Relaxed structures: P63/mmc K3Sb(0001) on Fm-3m K2Pt(111)

3 cells of K3Sb(0001) on 4 of K2Pt(111), with [01-10] along [10-1]; the film is strained by +1.5% and +1.5% in the plane and −0.3% along its normal. The learned potential PET-MAD placed the film on the substrate, for up to three pairs of terminations. DFT then relaxed up to 6 Å on each side of the interface, with the rest of the substrate held and the rest of the film rigid, and the same atoms of each slab alone.

The interface (93 K, 24 Pt and 15 Sb atoms), relaxed in r2SCAN+rVV10:
132
Lattice="10.5998 0 0 -5.2999 9.1797 0 0 0 64" pbc="T T F"
K 0.008 0.014 6.755
K 5.308 0.014 6.755
K -2.642 4.604 6.755
K 2.658 4.604 6.755
Pt 2.655 1.543 7.914
Pt 7.955 1.543 7.914
Pt 0.005 6.133 7.914
Pt 5.305 6.133 7.914
K 0.01 3.073 8.992
K 5.31 3.073 8.992
K -2.64 7.663 8.992
K 2.66 7.663 8.992
K 2.65 1.532 11.145
K 7.95 1.532 11.145
K 0 6.122 11.145
K 5.3 6.122 11.145
Pt 0 3.06 12.213
Pt 5.3 3.06 12.213
Pt -2.65 7.65 12.213
Pt 2.65 7.65 12.213
K 0 0 13.295
K 5.3 0 13.295
K -2.65 4.59 13.295
K 2.65 4.59 13.295
K 0 3.06 15.459
K 5.3 3.06 15.459
K -2.65 7.65 15.459
K 2.65 7.65 15.459
Pt 0 0 16.541
Pt 5.3 0 16.541
Pt -2.65 4.59 16.541
Pt 2.65 4.59 16.541
K 2.65 1.53 17.623
K 7.95 1.53 17.623
K 0 6.12 17.623
K 5.3 6.12 17.623
K 0 0 19.786
K 5.3 0 19.786
K -2.65 4.59 19.786
K 2.65 4.59 19.786
Pt 2.65 1.53 20.868
Pt 7.95 1.53 20.868
Pt 0 6.12 20.868
Pt 5.3 6.12 20.868
K 0 3.06 21.95
K 5.3 3.06 21.95
K -2.65 7.65 21.95
K 2.65 7.65 21.95
K 2.65 1.53 24.114
K 7.95 1.53 24.114
K 0 6.12 24.114
K 5.3 6.12 24.114
Pt 0 3.06 25.196
Pt 5.3 3.06 25.196
Pt -2.65 7.65 25.196
Pt 2.65 7.65 25.196
K 5.297 0.049 26.224
K 2.698 4.57 26.22
K 7.91 4.553 26.229
K 5.298 9.178 26.198
K 0.003 2.747 28.443
K -2.898 7.812 28.44
K 2.924 7.775 28.448
K 5.3 3.054 28.451
K -0.004 6.109 28.822
Pt -2.537 4.411 29.388
Pt 2.725 4.745 29.382
Pt -0.177 9.156 29.385
Pt -5.291 9.169 29.865
K 7.643 1.136 30.89
K 2.492 1.989 30.896
K 5.833 6.03 30.907
K -1.235 4.026 32.277
K 2.463 6.048 32.276
K -1.125 8.259 32.29
K -5.265 9.171 33.355
K 5.344 3.052 34.003
Sb 1.74 3.135 34.2
Sb -3.379 6.131 34.202
Sb 1.771 9.07 34.201
K 0.046 6.111 35.357
K 3.316 0.158 35.809
K 8.866 2.743 35.808
K 3.854 6.256 35.806
K 1.813 3.053 37.695
K -3.487 6.113 37.695
K 1.813 9.173 37.695
Sb -1.72 3.053 39.475
K 5.347 3.053 39.475
K 0.047 6.113 39.475
Sb 3.58 6.113 39.475
K -5.253 9.173 39.475
Sb -1.72 9.173 39.475
K 1.813 3.053 41.255
K -3.487 6.113 41.255
K 1.813 9.173 41.255
K -1.72 3.053 43.025
K 3.58 6.113 43.025
K -1.72 9.173 43.025
Sb 1.813 3.053 44.806
K 5.347 3.053 44.806
Sb -3.487 6.113 44.806
K 0.047 6.113 44.806
K -5.253 9.173 44.806
Sb 1.813 9.173 44.806
K -1.72 3.053 46.586
K 3.58 6.113 46.586
K -1.72 9.173 46.586
K 1.813 3.053 48.356
K -3.487 6.113 48.356
K 1.813 9.173 48.356
Sb -1.72 3.053 50.136
K 5.347 3.053 50.136
K 0.047 6.113 50.136
Sb 3.58 6.113 50.136
K -5.253 9.173 50.136
Sb -1.72 9.173 50.136
K 1.813 3.053 51.916
K -3.487 6.113 51.916
K 1.813 9.173 51.916
K -1.73 3.048 53.677
K 3.57 6.108 53.677
K -1.73 9.168 53.677
K 5.349 3.049 55.456
Sb 1.82 3.057 55.519
Sb -3.48 6.117 55.519
K 0.049 6.109 55.456
K -5.251 9.169 55.456
Sb 1.82 9.177 55.519
K -1.718 3.052 57.235
K 3.582 6.112 57.235
K -1.718 9.172 57.235

The strained slab of P63/mmc K3Sb(0001) alone (45 K and 15 Sb atoms), relaxed in r2SCAN+rVV10:
60
Lattice="10.5998 0 0 -5.2999 9.1797 0 0 0 38.4" pbc="T T F"
K -1.374 3.678 6.767
K 2.869 6.114 6.765
K -1.349 8.564 6.765
K -5.25 9.176 8.141
K 5.35 3.057 8.21
Sb 1.765 3.141 8.565
Sb -3.387 6.12 8.566
Sb 1.772 9.094 8.563
K 0.053 6.115 9.567
K 3.438 0.196 10.28
K 8.79 2.823 10.282
K 3.836 6.144 10.281
K 1.821 3.056 12.095
K -3.479 6.116 12.095
K 1.821 9.175 12.095
Sb -1.713 3.056 13.876
K 5.354 3.056 13.876
K 0.054 6.116 13.876
Sb 3.587 6.116 13.876
K -5.246 9.175 13.876
Sb -1.713 9.175 13.876
K 1.821 3.056 15.656
K -3.479 6.116 15.656
K 1.821 9.175 15.656
K -1.713 3.056 17.426
K 3.587 6.116 17.426
K -1.713 9.175 17.426
Sb 1.821 3.056 19.206
K 5.354 3.056 19.206
Sb -3.479 6.116 19.206
K 0.054 6.116 19.206
K -5.246 9.175 19.206
Sb 1.821 9.175 19.206
K -1.713 3.056 20.986
K 3.587 6.116 20.986
K -1.713 9.175 20.986
K 1.821 3.056 22.756
K -3.479 6.116 22.756
K 1.821 9.175 22.756
Sb -1.713 3.056 24.536
K 5.354 3.056 24.536
K 0.054 6.116 24.536
Sb 3.587 6.116 24.536
K -5.246 9.175 24.536
Sb -1.713 9.175 24.536
K 1.821 3.056 26.316
K -3.479 6.116 26.316
K 1.821 9.175 26.316
K -1.722 3.05 28.078
K 3.577 6.11 28.078
K -1.722 9.17 28.078
Sb 7.128 0 29.919
Sb 1.828 3.06 29.919
K 5.356 3.051 29.857
Sb -3.472 6.12 29.919
K 0.057 6.112 29.857
K -5.243 9.171 29.857
K -1.71 3.054 31.635
K 3.589 6.114 31.635
K -1.71 9.174 31.635
